Relaxed structures from a DFT study of V on Si's site at the Si core of the basal 90° Shockley partial in SiC (P63mc)

They can include metastable forms and reference structures, such as a clean host or a free molecule. Learned potentials proposed many of the starting structures, and made any amorphous part.

The defect in the dipole's cell (C448Si447V, charge -1, net moment 2 μB), relaxed in r2SCAN:
896
Lattice="19.5527 -20.1928 -1.5565 17.7566 20.1928 1.5522 0 0 12.3107" pbc="T T T"
Si 8.973 -2.386 -0.185
C 8.888 -5.505 -0.063
C 17.59 -17.962 -0.013
Si 19.377 -17.341 -0.009
C 19.46 -15.447 -0.01
Si 15.946 -14.79 -0.011
Si 21.247 -14.823 -0.012
C 15.974 -12.9 -0.011
C 21.285 -12.921 -0.014
Si 14.207 -12.275 -0.011
Si 19.513 -12.287 -0.012
Si 24.853 -12.306 -0.02
C 14.203 -10.401 -0.013
C 19.518 -10.397 -0.012
C 24.864 -10.397 -0.015
Si 12.427 -9.792 -0.014
Si 17.74 -9.765 -0.011
Si 23.079 -9.758 -0.013
Si 28.431 -9.751 -0.016
C 12.408 -7.917 -0.019
C 17.714 -7.873 -0.011
C 23.065 -7.853 -0.01
C 28.44 -7.824 -0.009
Si 8.881 -7.355 -0.035
Si 14.167 -7.283 -0.012
Si 19.483 -7.242 -0.01
Si 24.846 -7.203 -0.01
Si 30.233 -7.195 -0.019
C 14.125 -5.406 -0.009
C 19.425 -5.353 -0.009
C 24.801 -5.308 -0.007
C 30.263 -5.286 -0.026
Si 10.642 -4.888 -0.019
Si 5.409 -4.813 -0.022
Si 15.869 -4.748 -0.007
Si 21.191 -4.709 -0.01
Si 32.084 -4.678 -0.015
Si 26.583 -4.618 0.007
C 10.651 -3.056 -0.009
C 5.493 -2.927 -0.019
C 15.767 -2.857 0
C 21.069 -2.814 -0.014
C 26.432 -2.751 -0.02
C 32.202 -2.777 -0.032
Si 13.985 -2.254 0.003
Si 3.794 -2.238 0.01
Si 19.257 -2.2 -0.007
Si 24.613 -2.141 -0.011
Si 30.409 -2.099 -0.022
C 13.782 -0.366 0.027
C 19.049 -0.314 -0.003
C 36.022 -0.301 -0.007
C 4.06 -0.345 0.071
Si 5.935 0.244 0.122
Si 11.99 0.23 0.07
Si 27.206 0.5 0.402
Si 9.406 0.206 1.201
C 8.072 -3.028 1.363
Si 25.091 0.504 1.411
C 8.969 2.097 1.413
C 20.239 -17.979 1.533
C 22.124 -15.465 1.529
C 16.813 -15.428 1.528
Si 18.589 -14.806 1.527
Si 23.922 -14.849 1.521
C 13.327 -12.879 1.529
C 18.625 -12.911 1.527
C 23.954 -12.938 1.521
Si 16.858 -12.28 1.527
Si 22.178 -12.295 1.525
C 11.548 -10.411 1.527
C 16.858 -10.397 1.527
C 22.187 -10.398 1.526
C 27.539 -10.405 1.521
Si 9.771 -9.81 1.524
Si 15.082 -9.776 1.527
Si 20.405 -9.763 1.528
Si 25.76 -9.748 1.524
C 9.762 -7.944 1.511
C 15.058 -7.893 1.526
C 20.382 -7.865 1.529
C 25.759 -7.828 1.528
Si 11.527 -7.326 1.526
Si 16.819 -7.257 1.529
Si 22.159 -7.229 1.529
Si 27.547 -7.162 1.532
C 6.257 -5.457 1.515
C 11.506 -5.464 1.529
C 16.765 -5.372 1.531
C 22.102 -5.337 1.53
C 27.548 -5.232 1.543
Si 8.029 -4.878 1.457
Si 13.238 -4.787 1.529
Si 18.519 -4.727 1.531
Si 23.877 -4.683 1.531
Si 29.403 -4.615 1.53
C 2.894 -2.871 1.541
C 13.164 -2.896 1.541
C 18.402 -2.834 1.533
C 23.747 -2.79 1.533
C 29.606 -2.76 1.526
Si 6.374 -2.358 1.526
Si 11.394 -2.31 1.526
Si 16.604 -2.217 1.541
Si 21.926 -2.182 1.531
Si 33.131 -2.17 1.526
C 21.685 -0.297 1.53
C 33.378 -0.275 1.502
Si 19.891 0.325 1.54
Si 35.172 0.338 1.524
Si 29.966 0.423 1.531
C 14.38 2.179 1.55
C 19.723 2.219 1.542
Si 5.185 2.798 1.544
Si 10.753 2.76 1.515
Si 16.153 2.822 1.545
Si 21.47 2.86 1.54
Si 31.874 2.907 1.545
C 5.252 4.699 1.535
C 10.688 4.662 1.53
C 16.067 4.713 1.542
C 21.396 4.747 1.545
C 31.932 4.792 1.544
Si 7.058 5.311 1.508
Si 12.47 5.319 1.539
Si 17.838 5.355 1.543
Si 28.427 5.454 1.55
C 7.078 7.232 1.526
C 12.444 7.229 1.54
C 17.798 7.25 1.543
C 23.119 7.279 1.548
C 28.426 7.321 1.543
Si 10.654 7.86 1.537
Si 16.013 7.871 1.542
Si 21.342 7.884 1.545
Si 26.651 7.911 1.549
C 10.657 9.777 1.541
C 16.007 9.766 1.543
C 21.329 9.763 1.542
C 26.643 9.774 1.539
Si 14.229 10.406 1.543
Si 19.558 10.395 1.543
Si 24.867 10.38 1.54
C 24.865 12.249 1.535
C 14.252 12.312 1.546
C 19.573 12.286 1.544
Si 16.04 12.932 1.546
Si 21.347 12.897 1.542
C 16.099 14.825 1.548
C 21.391 14.78 1.543
Si 17.894 15.451 1.549
V 27.629 -2.147 1.585
C 11.154 -0.42 1.592
C 1.352 -0.316 1.551
C 16.387 -0.331 1.558
Si 3.157 0.303 1.567
Si 14.568 0.285 1.582
C 3.358 2.195 1.551
C 30.113 2.316 1.56
C 24.919 2.368 1.554
Si 26.672 2.977 1.605
C 26.667 4.84 1.575
Si 23.149 5.398 1.552
C 18.014 17.347 1.554
Si 16.265 17.996 1.55
C 6.747 -0.523 1.758
C 28.248 -0.16 1.751
C 8.279 -0.527 2.471
Si 8.808 -2.358 2.905
Si 8.881 -7.342 3.045
C 8.877 -5.481 3.02
Si 10.616 -4.832 3.049
C 24.393 -0.247 3.008
C 30.853 -0.232 3.025
Si 7.943 2.722 2.971
C 7.956 4.644 3.025
C 17.585 -17.961 3.068
Si 19.373 -17.34 3.07
C 19.457 -15.447 3.067
Si 15.953 -14.78 3.067
Si 21.244 -14.822 3.066
C 15.979 -12.895 3.067
C 21.283 -12.921 3.065
Si 14.209 -12.277 3.069
Si 19.511 -12.288 3.066
Si 24.855 -12.308 3.057
C 14.205 -10.403 3.067
C 19.517 -10.397 3.067
C 24.865 -10.398 3.062
Si 12.43 -9.796 3.065
Si 17.739 -9.767 3.067
Si 23.081 -9.757 3.065
Si 28.431 -9.75 3.062
C 12.415 -7.927 3.059
C 17.713 -7.875 3.068
C 23.067 -7.852 3.067
C 28.44 -7.822 3.071
Si 14.169 -7.284 3.063
Si 19.482 -7.243 3.068
Si 24.849 -7.201 3.066
Si 30.233 -7.194 3.074
C 14.128 -5.407 3.064
C 19.423 -5.354 3.071
C 24.807 -5.305 3.068
C 30.265 -5.285 3.084
Si 5.41 -4.819 3.064
Si 15.868 -4.747 3.07
Si 21.189 -4.71 3.07
Si 32.09 -4.684 3.075
Si 26.591 -4.611 3.09
C 5.499 -2.941 3.072
C 10.574 -2.937 3.056
C 15.764 -2.853 3.077
C 21.063 -2.819 3.071
C 32.218 -2.793 3.09
Si 3.788 -2.248 3.08
Si 13.976 -2.247 3.085
Si 19.254 -2.201 3.074
Si 24.647 -2.139 3.061
Si 30.442 -2.097 3.056
C 13.696 -0.365 3.14
C 3.977 -0.349 3.11
C 19.039 -0.316 3.073
C 36.012 -0.3 3.076
Si 5.769 0.241 3.146
Si 0.511 0.322 3.094
Si 17.244 0.311 3.085
Si 22.551 0.352 3.05
Si 32.584 0.368 3.057
C 6.072 2.132 3.067
C 11.662 2.121 3.086
C 17.068 2.204 3.082
C 22.354 2.243 3.082
C 32.726 2.264 3.079
Si 2.492 2.832 3.093
Si 13.453 2.784 3.089
Si 18.825 2.842 3.079
Si 24.076 2.919 3.099
Si 34.495 2.874 3.078
Si 29.287 3.002 3.095
C 13.377 4.683 3.08
C 18.74 4.73 3.081
C 24.032 4.795 3.1
C 29.305 4.857 3.085
Si 9.76 5.283 3.064
Si 15.157 5.337 3.082
Si 20.502 5.371 3.083
Si 25.785 5.438 3.108
Si 31.074 5.439 3.082
C 9.758 7.211 3.074
C 15.122 7.24 3.081
C 20.463 7.261 3.083
C 25.77 7.308 3.091
Si 7.978 7.869 3.068
Si 13.333 7.865 3.081
Si 18.684 7.877 3.082
Si 23.995 7.899 3.086
Si 29.31 7.917 3.083
C 13.332 9.77 3.082
C 18.672 9.765 3.082
C 23.983 9.767 3.08
Si 11.552 10.427 3.08
Si 16.898 10.4 3.082
Si 22.211 10.388 3.081
C 11.569 12.348 3.083
C 16.92 12.298 3.084
C 22.217 12.269 3.08
Si 18.7 12.918 3.084
Si 23.99 12.866 3.073
Si 13.365 12.959 3.083
C 18.756 14.808 3.086
C 13.414 14.857 3.084
Si 20.541 15.427 3.084
Si 15.224 15.471 3.086
C 15.344 17.368 3.088
Si 18.917 17.98 3.094
C 26.449 -2.739 3.173
Si 11.819 0.221 3.187
C 27.537 2.387 3.159
Si 27.901 0.565 3.434
Si 8.341 0.215 4.293
C 8.058 -3.007 4.496
Si 29.984 0.542 4.477
C 8.797 2.083 4.502
C 20.238 -17.977 4.608
C 22.123 -15.463 4.603
C 16.808 -15.433 4.607
Si 18.586 -14.809 4.607
Si 23.922 -14.847 4.596
C 13.323 -12.888 4.607
C 18.624 -12.913 4.606
C 23.954 -12.937 4.596
Si 16.857 -12.281 4.607
Si 22.178 -12.294 4.602
C 11.549 -10.411 4.604
C 16.858 -10.397 4.607
C 22.188 -10.396 4.605
C 27.538 -10.406 4.598
Si 9.772 -9.811 4.599
Si 15.082 -9.775 4.605
Si 20.406 -9.761 4.605
Si 25.759 -9.749 4.602
C 9.763 -7.946 4.584
C 15.057 -7.891 4.604
C 20.385 -7.862 4.607
C 25.757 -7.829 4.606
Si 11.525 -7.324 4.589
Si 16.819 -7.256 4.606
Si 22.163 -7.224 4.606
Si 27.542 -7.171 4.612
C 6.258 -5.464 4.597
C 11.504 -5.459 4.582
C 16.764 -5.372 4.609
C 22.11 -5.33 4.609
C 27.531 -5.247 4.626
Si 8.02 -4.869 4.556
Si 13.244 -4.798 4.603
Si 18.518 -4.727 4.61
Si 23.888 -4.669 4.606
Si 29.335 -4.595 4.6
C 2.897 -2.866 4.621
C 13.178 -2.918 4.612
C 18.4 -2.834 4.613
C 23.762 -2.771 4.613
C 29.337 -2.625 4.592
Si 11.413 -2.364 4.626
Si 6.378 -2.299 4.608
Si 16.605 -2.217 4.617
Si 21.928 -2.177 4.609
Si 33.145 -2.17 4.612
C 1.367 -0.316 4.641
C 16.4 -0.331 4.624
C 21.682 -0.295 4.582
C 33.38 -0.277 4.613
Si 14.593 0.288 4.64
Si 19.888 0.326 4.603
Si 35.171 0.339 4.62
Si 25.121 0.382 4.596
C 3.373 2.189 4.635
C 14.396 2.181 4.623
C 19.718 2.219 4.617
C 24.961 2.283 4.633
C 30.151 2.397 4.626
Si 10.684 2.687 4.598
Si 5.205 2.784 4.627
Si 16.161 2.825 4.621
Si 21.464 2.861 4.617
Si 31.899 2.939 4.619
C 10.655 4.622 4.609
C 5.259 4.689 4.615
C 16.072 4.715 4.619
C 21.393 4.748 4.621
C 31.946 4.813 4.62
Si 7.065 5.298 4.587
Si 12.453 5.299 4.616
Si 17.841 5.356 4.62
Si 23.143 5.41 4.627
Si 28.427 5.446 4.632
C 7.081 7.225 4.603
C 12.435 7.218 4.617
C 17.799 7.251 4.62
C 23.115 7.287 4.625
C 28.426 7.316 4.624
Si 10.652 7.861 4.613
Si 16.014 7.872 4.62
Si 21.34 7.887 4.622
Si 26.651 7.91 4.627
C 10.657 9.777 4.617
C 16.007 9.767 4.62
C 21.327 9.765 4.62
C 26.642 9.773 4.616
Si 14.229 10.409 4.62
Si 19.557 10.395 4.621
Si 24.868 10.382 4.617
C 14.252 12.315 4.621
C 19.572 12.286 4.622
C 24.866 12.253 4.612
Si 16.04 12.933 4.622
Si 21.346 12.896 4.62
C 16.099 14.827 4.625
C 21.39 14.778 4.621
Si 17.894 15.452 4.626
C 18.013 17.35 4.633
Si 16.262 17.996 4.631
Si 27.346 -2.066 4.66
C 6.596 -0.402 4.687
Si 3.184 0.298 4.667
Si 26.674 2.972 4.678
C 26.663 4.835 4.653
C 11.023 -0.534 4.836
C 26.897 -0.225 4.79
C 9.482 -0.554 5.513
Si 8.973 -2.386 5.97
C 17.586 -17.964 6.142
Si 19.375 -17.342 6.147
C 19.459 -15.448 6.145
Si 15.941 -14.795 6.145
Si 21.246 -14.823 6.144
C 15.971 -12.904 6.144
C 21.284 -12.921 6.142
Si 14.205 -12.276 6.144
Si 19.512 -12.288 6.144
Si 24.853 -12.307 6.135
C 14.203 -10.401 6.143
C 19.518 -10.396 6.144
C 24.864 -10.397 6.14
Si 12.427 -9.792 6.142
Si 17.74 -9.766 6.144
Si 23.082 -9.754 6.142
Si 28.432 -9.756 6.138
C 12.408 -7.917 6.137
C 17.715 -7.873 6.145
C 23.071 -7.844 6.145
C 28.441 -7.83 6.145
Si 8.881 -7.355 6.12
Si 14.167 -7.283 6.143
Si 19.484 -7.241 6.146
Si 24.855 -7.193 6.145
Si 30.233 -7.198 6.136
C 8.888 -5.505 6.092
C 14.124 -5.406 6.146
C 19.425 -5.353 6.148
C 24.822 -5.284 6.15
C 30.26 -5.284 6.131
Si 10.642 -4.888 6.136
Si 5.41 -4.813 6.134
Si 15.868 -4.748 6.148
Si 21.191 -4.707 6.147
Si 32.081 -4.684 6.141
C 10.651 -3.056 6.146
C 5.494 -2.927 6.136
C 21.064 -2.813 6.149
C 32.169 -2.78 6.137
Si 30.372 -2.105 6.118
C 24.232 -0.262 6.103
C 30.655 -0.214 6.084
Si 22.489 0.347 6.129
Si 32.505 0.371 6.126
C 11.688 2.123 6.141
Si 7.954 2.725 6.09
C 7.96 4.647 6.125
Si 9.76 5.287 6.144
Si 7.978 7.869 6.145
Si 26.616 -4.61 6.182
C 15.766 -2.857 6.155
Si 13.984 -2.254 6.158
Si 3.794 -2.238 6.166
Si 19.254 -2.199 6.152
Si 24.631 -2.12 6.165
C 13.781 -0.366 6.182
C 4.06 -0.345 6.226
C 19.048 -0.313 6.154
C 36.023 -0.302 6.152
Si 11.989 0.23 6.226
Si 0.507 0.323 6.168
Si 17.238 0.311 6.166
C 6.102 2.141 6.183
C 17.066 2.204 6.163
C 22.345 2.244 6.152
C 32.706 2.259 6.157
C 27.518 2.354 6.23
Si 2.489 2.835 6.167
Si 13.465 2.796 6.153
Si 18.825 2.839 6.159
Si 24.069 2.928 6.155
Si 29.272 2.946 6.177
Si 34.486 2.868 6.159
C 13.382 4.69 6.155
C 18.74 4.728 6.16
C 24.028 4.8 6.16
C 29.295 4.821 6.17
Si 15.16 5.34 6.156
Si 20.502 5.37 6.161
Si 25.784 5.439 6.183
Si 31.065 5.425 6.16
C 9.759 7.214 6.151
C 15.124 7.241 6.158
C 20.463 7.26 6.161
C 25.769 7.308 6.169
Si 13.334 7.863 6.155
Si 18.684 7.877 6.16
Si 23.994 7.899 6.164
Si 29.31 7.918 6.16
C 13.334 9.767 6.157
C 18.672 9.764 6.16
C 23.983 9.768 6.157
Si 11.554 10.42 6.157
Si 16.898 10.4 6.16
Si 22.211 10.388 6.159
C 11.575 12.335 6.161
C 16.919 12.298 6.161
C 22.217 12.268 6.158
Si 18.7 12.919 6.161
Si 23.99 12.863 6.153
Si 13.369 12.954 6.163
C 18.756 14.809 6.164
C 13.422 14.851 6.167
Si 20.541 15.43 6.163
Si 15.228 15.469 6.166
C 15.352 17.366 6.174
Si 18.919 17.98 6.175
C 26.56 -2.678 6.255
Si 5.935 0.244 6.277
Si 27.174 0.534 6.521
Si 9.406 0.205 7.357
C 8.073 -3.028 7.518
Si 8.029 -4.878 7.612
Si 25.081 0.528 7.56
C 8.969 2.097 7.568
C 20.239 -17.979 7.688
C 22.124 -15.465 7.684
C 16.81 -15.431 7.683
Si 18.587 -14.808 7.682
Si 23.922 -14.849 7.676
C 13.326 -12.882 7.684
C 18.624 -12.912 7.682
C 23.954 -12.938 7.676
Si 16.856 -12.281 7.682
Si 22.179 -12.294 7.68
C 11.548 -10.411 7.682
C 16.858 -10.398 7.682
C 22.189 -10.394 7.681
C 27.539 -10.407 7.676
Si 9.771 -9.81 7.679
Si 15.082 -9.777 7.682
Si 20.406 -9.761 7.683
Si 25.759 -9.75 7.679
C 9.762 -7.944 7.667
C 15.058 -7.894 7.681
C 20.386 -7.862 7.684
C 25.759 -7.83 7.683
Si 11.527 -7.326 7.681
Si 16.819 -7.257 7.684
Si 22.163 -7.224 7.684
Si 27.548 -7.182 7.687
C 6.257 -5.457 7.671
C 11.505 -5.464 7.684
C 16.764 -5.372 7.686
C 22.11 -5.331 7.685
C 27.554 -5.266 7.698
Si 13.238 -4.787 7.684
Si 18.518 -4.727 7.686
Si 23.886 -4.674 7.687
Si 29.383 -4.651 7.685
C 2.896 -2.872 7.696
C 13.163 -2.896 7.696
C 18.397 -2.834 7.689
C 23.762 -2.782 7.689
C 29.455 -2.756 7.686
Si 6.374 -2.358 7.681
Si 11.394 -2.31 7.681
Si 16.601 -2.217 7.696
Si 21.928 -2.178 7.687
Si 33.119 -2.172 7.682
C 11.154 -0.42 7.747
C 1.354 -0.316 7.706
C 16.386 -0.331 7.714
C 21.688 -0.294 7.686
C 33.371 -0.279 7.658
Si 3.158 0.303 7.723
Si 14.567 0.286 7.738
Si 19.891 0.326 7.696
Si 35.169 0.337 7.68
Si 29.931 0.393 7.681
C 3.359 2.195 7.706
C 14.38 2.179 7.705
C 19.724 2.22 7.697
C 30.088 2.29 7.715
C 24.913 2.383 7.708
Si 5.185 2.798 7.699
Si 10.753 2.76 7.67
Si 16.153 2.822 7.701
Si 21.471 2.861 7.696
Si 31.861 2.894 7.7
C 5.252 4.699 7.69
C 10.688 4.662 7.685
C 16.067 4.713 7.697
C 21.396 4.747 7.701
C 26.666 4.844 7.731
C 31.924 4.781 7.699
Si 7.058 5.311 7.663
Si 12.47 5.319 7.694
Si 17.839 5.355 7.698
Si 23.148 5.399 7.708
Si 28.427 5.455 7.705
C 7.078 7.232 7.681
C 12.444 7.229 7.695
C 17.798 7.25 7.698
C 23.118 7.28 7.703
C 28.426 7.322 7.699
Si 10.655 7.859 7.692
Si 16.013 7.871 7.698
Si 21.342 7.884 7.7
Si 26.651 7.913 7.705
C 10.658 9.775 7.696
C 16.007 9.765 7.698
C 21.329 9.763 7.698
C 26.643 9.775 7.694
Si 14.229 10.405 7.698
Si 19.558 10.395 7.698
Si 24.867 10.38 7.696
C 24.865 12.249 7.69
C 14.253 12.31 7.701
C 19.573 12.286 7.699
Si 16.041 12.931 7.701
Si 21.347 12.897 7.697
C 16.1 14.824 7.704
C 21.391 14.779 7.698
Si 17.895 15.45 7.705
C 18.015 17.346 7.712
Si 16.266 17.995 7.709
Si 27.656 -2.091 7.758
Si 26.667 2.985 7.761
C 6.748 -0.522 7.913
C 28.161 -0.237 7.892
C 8.279 -0.527 8.627
Si 8.808 -2.358 9.061
Si 7.943 2.722 9.127
C 17.584 -17.962 9.22
Si 19.372 -17.34 9.224
C 19.457 -15.447 9.222
Si 15.952 -14.781 9.223
Si 21.244 -14.822 9.221
C 15.978 -12.896 9.223
C 21.283 -12.92 9.219
Si 14.208 -12.278 9.224
Si 19.511 -12.287 9.221
Si 24.855 -12.309 9.212
C 14.205 -10.404 9.222
C 19.518 -10.396 9.221
C 24.865 -10.399 9.217
Si 12.43 -9.796 9.22
Si 17.739 -9.767 9.222
Si 23.083 -9.755 9.22
Si 28.432 -9.755 9.218
C 12.415 -7.927 9.215
C 17.714 -7.875 9.222
C 23.071 -7.846 9.222
C 28.441 -7.831 9.226
Si 8.881 -7.342 9.201
Si 14.169 -7.284 9.218
Si 19.483 -7.242 9.223
Si 24.856 -7.196 9.223
Si 30.233 -7.199 9.23
C 8.877 -5.481 9.175
C 14.127 -5.407 9.219
C 19.424 -5.354 9.224
C 24.824 -5.288 9.223
C 30.262 -5.285 9.238
Si 5.41 -4.819 9.22
Si 10.616 -4.832 9.204
Si 15.868 -4.747 9.226
Si 21.189 -4.709 9.223
Si 32.088 -4.693 9.229
Si 26.619 -4.616 9.227
C 5.5 -2.941 9.228
C 10.574 -2.937 9.211
C 15.762 -2.853 9.233
C 21.059 -2.818 9.22
C 32.189 -2.799 9.233
C 26.566 -2.686 9.215
Si 3.789 -2.248 9.235
Si 13.975 -2.247 9.24
Si 19.251 -2.201 9.227
Si 24.671 -2.125 9.198
Si 30.409 -2.111 9.23
C 19.04 -0.316 9.228
C 36.013 -0.3 9.229
C 24.408 -0.239 9.159
C 30.827 -0.247 9.172
Si 0.511 0.322 9.248
Si 17.244 0.311 9.241
Si 22.555 0.355 9.206
Si 32.57 0.361 9.209
C 6.072 2.132 9.222
C 11.662 2.121 9.241
C 17.068 2.205 9.237
C 22.354 2.244 9.237
C 32.716 2.257 9.233
Si 2.492 2.831 9.248
Si 13.453 2.784 9.245
Si 18.825 2.842 9.234
Si 34.489 2.871 9.232
C 7.956 4.644 9.181
C 13.377 4.683 9.235
C 18.741 4.73 9.236
C 29.302 4.851 9.239
Si 9.76 5.283 9.219
Si 15.157 5.337 9.237
Si 20.502 5.371 9.238
Si 31.071 5.435 9.238
C 9.759 7.211 9.229
C 15.122 7.24 9.237
C 20.463 7.26 9.238
C 25.77 7.308 9.247
Si 7.978 7.867 9.224
Si 13.333 7.864 9.236
Si 18.684 7.877 9.237
Si 23.994 7.899 9.242
Si 29.31 7.916 9.238
C 13.332 9.769 9.237
C 18.672 9.764 9.237
C 23.983 9.767 9.235
Si 11.552 10.424 9.235
Si 16.899 10.4 9.237
Si 22.211 10.388 9.236
C 11.569 12.346 9.238
C 16.92 12.297 9.239
C 22.217 12.269 9.235
Si 18.7 12.918 9.239
Si 23.99 12.866 9.229
Si 13.366 12.955 9.238
C 18.757 14.807 9.241
C 13.414 14.854 9.239
Si 20.541 15.427 9.239
Si 15.224 15.469 9.242
C 15.335 17.368 9.243
Si 18.919 17.979 9.25
C 13.695 -0.365 9.295
C 3.978 -0.35 9.265
Si 5.769 0.241 9.301
Si 11.819 0.221 9.342
C 27.531 2.373 9.308
Si 24.074 2.923 9.259
Si 29.28 2.996 9.251
C 24.031 4.797 9.257
Si 25.785 5.439 9.265
Si 27.882 0.557 9.607
Si 8.341 0.215 10.448
Si 29.981 0.54 10.636
C 9.763 -7.947 10.739
Si 11.525 -7.324 10.745
C 11.504 -5.459 10.737
Si 8.02 -4.869 10.711
C 8.058 -3.007 10.651
C 23.764 -2.772 10.736
Si 21.93 -2.178 10.75
C 21.686 -0.295 10.735
C 8.797 2.083 10.658
Si 7.065 5.298 10.743
C 20.238 -17.977 10.762
C 22.123 -15.463 10.758
C 16.811 -15.431 10.761
Si 18.588 -14.808 10.762
Si 23.922 -14.847 10.751
C 13.323 -12.888 10.762
C 18.625 -12.912 10.761
C 23.954 -12.937 10.752
Si 16.858 -12.28 10.762
Si 22.178 -12.295 10.757
C 11.548 -10.411 10.759
C 16.858 -10.396 10.761
C 22.188 -10.396 10.758
C 27.538 -10.407 10.754
Si 9.772 -9.811 10.754
Si 15.082 -9.775 10.76
Si 20.406 -9.762 10.76
Si 25.759 -9.75 10.757
C 15.057 -7.891 10.759
C 20.385 -7.863 10.761
C 25.757 -7.831 10.761
Si 16.819 -7.256 10.761
Si 22.162 -7.225 10.762
Si 27.542 -7.173 10.764
C 6.258 -5.464 10.752
C 16.764 -5.372 10.764
C 22.109 -5.331 10.761
C 27.53 -5.251 10.773
Si 13.244 -4.798 10.758
Si 18.518 -4.727 10.764
Si 23.887 -4.671 10.759
Si 29.335 -4.597 10.768
C 2.897 -2.866 10.776
C 13.178 -2.918 10.768
C 18.4 -2.834 10.767
C 29.338 -2.628 10.769
Si 11.413 -2.364 10.781
Si 6.378 -2.299 10.764
Si 16.605 -2.217 10.772
Si 33.146 -2.171 10.758
Si 27.342 -2.077 10.831
C 6.596 -0.402 10.843
C 1.368 -0.316 10.796
C 16.4 -0.331 10.779
C 33.378 -0.278 10.759
Si 3.184 0.298 10.822
Si 14.593 0.288 10.795
Si 19.889 0.326 10.757
Si 35.169 0.339 10.771
Si 25.125 0.38 10.762
C 3.373 2.189 10.789
C 14.396 2.181 10.778
C 19.719 2.219 10.772
C 24.96 2.281 10.789
C 30.147 2.394 10.779
Si 10.684 2.687 10.754
Si 5.205 2.784 10.783
Si 16.161 2.825 10.776
Si 21.464 2.86 10.774
Si 31.896 2.937 10.775
Si 26.674 2.964 10.838
C 10.655 4.622 10.765
C 5.259 4.689 10.77
C 16.072 4.715 10.775
C 21.393 4.748 10.777
C 26.664 4.83 10.806
C 31.944 4.811 10.775
Si 12.453 5.299 10.771
Si 17.841 5.356 10.775
Si 23.143 5.41 10.785
Si 28.427 5.444 10.788
C 7.081 7.224 10.759
C 12.436 7.218 10.773
C 17.799 7.251 10.776
C 23.115 7.287 10.781
C 28.426 7.315 10.779
Si 10.653 7.859 10.769
Si 16.014 7.872 10.775
Si 21.34 7.887 10.778
Si 26.651 7.91 10.783
C 10.658 9.775 10.773
C 16.007 9.766 10.776
C 21.327 9.765 10.775
C 26.643 9.772 10.772
Si 14.23 10.408 10.775
Si 19.557 10.395 10.776
Si 24.868 10.381 10.773
C 14.252 12.313 10.777
C 19.572 12.285 10.777
C 24.866 12.253 10.767
Si 16.041 12.932 10.777
Si 21.347 12.896 10.775
C 16.1 14.825 10.779
C 21.391 14.778 10.777
Si 17.895 15.451 10.78
C 18.014 17.349 10.785
Si 16.263 17.996 10.782
C 11.023 -0.534 10.991
C 26.897 -0.236 10.959
C 9.482 -0.554 11.668
C 30.676 -0.203 12.235
Si 7.954 2.725 12.245
C 24.232 -0.27 12.259
Si 0.506 0.324 12.322
Si 17.238 0.31 12.321
Si 22.492 0.344 12.285
Si 32.512 0.375 12.279
C 6.102 2.141 12.338
C 11.688 2.123 12.297
C 17.066 2.204 12.318
C 22.346 2.242 12.308
C 32.713 2.263 12.311
Si 2.489 2.835 12.322
Si 13.465 2.796 12.308
Si 18.825 2.839 12.314
Si 24.072 2.922 12.314
Si 29.273 2.944 12.337
Si 34.49 2.87 12.313
C 7.96 4.647 12.28
C 13.382 4.69 12.311
C 18.74 4.728 12.315
C 24.03 4.796 12.317
C 29.296 4.821 12.325
Si 9.76 5.287 12.299
Si 15.16 5.34 12.312
Si 20.502 5.369 12.317
Si 25.785 5.435 12.339
Si 31.066 5.425 12.316
C 9.759 7.213 12.307
C 15.124 7.241 12.313
C 20.463 7.26 12.316
C 25.769 7.306 12.324
Si 7.978 7.868 12.301
Si 13.334 7.863 12.311
Si 18.684 7.877 12.315
Si 23.995 7.898 12.319
Si 29.31 7.918 12.316
C 13.334 9.767 12.312
C 18.672 9.764 12.315
C 23.983 9.767 12.313
Si 11.555 10.42 12.313
Si 16.898 10.4 12.315
Si 22.211 10.387 12.314
C 11.575 12.335 12.316
C 16.919 12.298 12.317
C 22.217 12.268 12.313
Si 18.7 12.918 12.316
Si 23.991 12.863 12.308
Si 13.369 12.953 12.318
C 13.422 14.85 12.32
C 18.756 14.809 12.319
Si 20.541 15.429 12.318
Si 15.228 15.469 12.319
C 15.353 17.366 12.318
Si 18.919 17.98 12.329
C 27.518 2.344 12.384
